Relaxed crystal structures

NbNi2 (Immm), relaxed in r2SCAN:
{"group": "Immm", "cell": {"a": 2.775, "b": 3.518, "c": 7.883}, "sites": [["Nb", "2a", 0, 0, 0], ["Ni", "4i", 0, 0, 0.3285]]}

VPd2 (Immm), no spin, relaxed in r2SCAN:
{"group": "Immm", "cell": {"a": 2.72, "b": 3.771, "c": 8.257}, "sites": [["V", "2a", 0, 0, 0], ["Pd", "4i", 0, 0, 0.3378]]}

ScPt2 (Immm), relaxed in r2SCAN:
{"group": "Immm", "cell": {"a": 2.925, "b": 3.82, "c": 8.896}, "sites": [["Sc", "2a", 0, 0, 0], ["Pt", "4i", 0, 0, 0.3377]]}

MgPd2 (Immm), relaxed in r2SCAN:
{"group": "Immm", "cell": {"a": 2.901, "b": 3.686, "c": 8.683}, "sites": [["Mg", "2a", 0, 0, 0], ["Pd", "4i", 0, 0, 0.3375]]}

ScPd2 (Immm), relaxed in r2SCAN:
{"group": "Immm", "cell": {"a": 3.167, "b": 3.533, "c": 8.933}, "sites": [["Sc", "2a", 0, 0, 0], ["Pd", "4i", 0, 0, 0.3384]]}

MnPd2 (Immm), relaxed in r2SCAN:
{"group": "Immm", "cell": {"a": 2.823, "b": 3.706, "c": 8.529}, "sites": [["Mn", "2a", 0, 0, 0], ["Pd", "4i", 0, 0, 0.3387]]}
